Relaxed structures from a DFT study of the etch step Cl2(g) → Cl (on 1 N) + Cl (on 1 Si), with the surface's N-Si parted (Cl2 breaking its Cl-Cl bond) on bare β-Si3N4(10-10)

They can include metastable forms, forms that only their symmetry keeps from distorting, and reference structures, such as a clean host or a free molecule. Many lattices were held, and may come from another functional. Learned potentials proposed many of the starting structures, and made any amorphous part.

A slab (2 Cl, 12 H, 48 N and 36 Si atoms), relaxed in r2SCAN+rVV10 with the first 48 atoms held:
98
Lattice="11.5584 0 0 -1.5723 11.451 0 0 0 22.5" pbc="T T F"
H 10.957 0.417 6
H 8.768 2.325 6
H 6.58 4.234 6
H 4.391 6.142 6
H 2.203 8.051 6
H 0.014 9.96 6
H 4.838 0.961 7.159
H 2.649 2.869 7.159
H 0.461 4.778 7.159
H 9.831 6.686 7.159
H 7.642 8.595 7.159
H 5.454 10.504 7.159
Si 10.872 0.317 7.477
Si 8.683 2.225 7.477
Si 6.495 4.134 7.477
Si 4.306 6.042 7.477
Si 2.118 7.951 7.477
Si -0.071 9.859 7.477
N 5.232 0.477 7.955
N 9.247 0.663 7.975
N 3.044 2.386 7.955
N 7.058 2.571 7.975
N 0.855 4.294 7.955
N 4.87 4.48 7.975
N 10.225 6.203 7.955
N 2.681 6.388 7.975
N 8.037 8.111 7.955
N 0.493 8.297 7.975
N 5.848 10.02 7.955
N 9.863 10.205 7.975
N 0.355 1.511 8.179
N 9.725 3.42 8.179
N 7.536 5.328 8.179
N 5.348 7.237 8.179
N 3.159 9.145 8.179
N 0.971 11.054 8.179
Si 1.998 1.187 8.629
Si -0.191 3.095 8.629
Si 9.18 5.003 8.629
Si 6.991 6.912 8.629
Si 4.803 8.82 8.629
Si 2.614 10.729 8.629
Si 6.138 1.516 8.997
Si 3.95 3.425 8.997
Si 1.761 5.333 8.997
Si -0.427 7.242 8.997
Si 8.943 9.15 8.997
Si 6.754 11.059 8.997
N 7.252 0.582 9.929
N 5.078 2.53 9.904
N 2.898 4.432 9.922
N 0.688 6.326 9.922
N 10.068 8.228 9.906
N 7.884 10.166 9.915
N 2.789 10.888 10.341
N -0.043 3.223 10.358
N 7.103 7.043 10.368
N 4.904 8.917 10.379
N 1.997 1.14 10.45
N 9.124 4.924 10.478
Si 3.919 10.027 11.29
Si 3.435 0.495 11.406
Si 1.19 2.478 11.378
Si 10.64 4.346 11.396
Si 8.357 6.358 11.404
Si 6.21 8.21 11.353
Si 7.429 0.812 11.617
Si 5.194 2.62 11.65
Si 2.965 4.512 11.68
Si 0.773 6.473 11.69
Si 10.219 8.367 11.665
Si 8.004 10.232 11.667
Si 8.084 3.739 11.804
N 6.969 2.472 11.878
N 9.747 10.064 11.914
Si -0.68 11.289 11.892
N 4.695 4.277 12.034
N 2.508 6.193 12.029
N 0.354 8.13 12.03
N 9.073 0.459 12.059
Si 3.566 7.425 12.209
N 0.198 1.319 12.336
Si 10.151 1.665 12.318
N 9.603 3.217 12.343
Si 5.761 5.492 12.256
N 5.189 7.051 12.337
N 0.861 10.833 12.336
N 4.848 11.079 12.286
N 4.311 1.469 12.361
N 2.054 3.384 12.389
N 7.376 5.177 12.351
N -0.158 5.344 12.39
N 9.226 7.292 12.373
N 3.002 8.977 12.355
N 6.999 9.177 12.38
Si 1.331 9.262 12.822
Cl 4.809 10.993 13.993
Cl 1.255 9.054 14.843
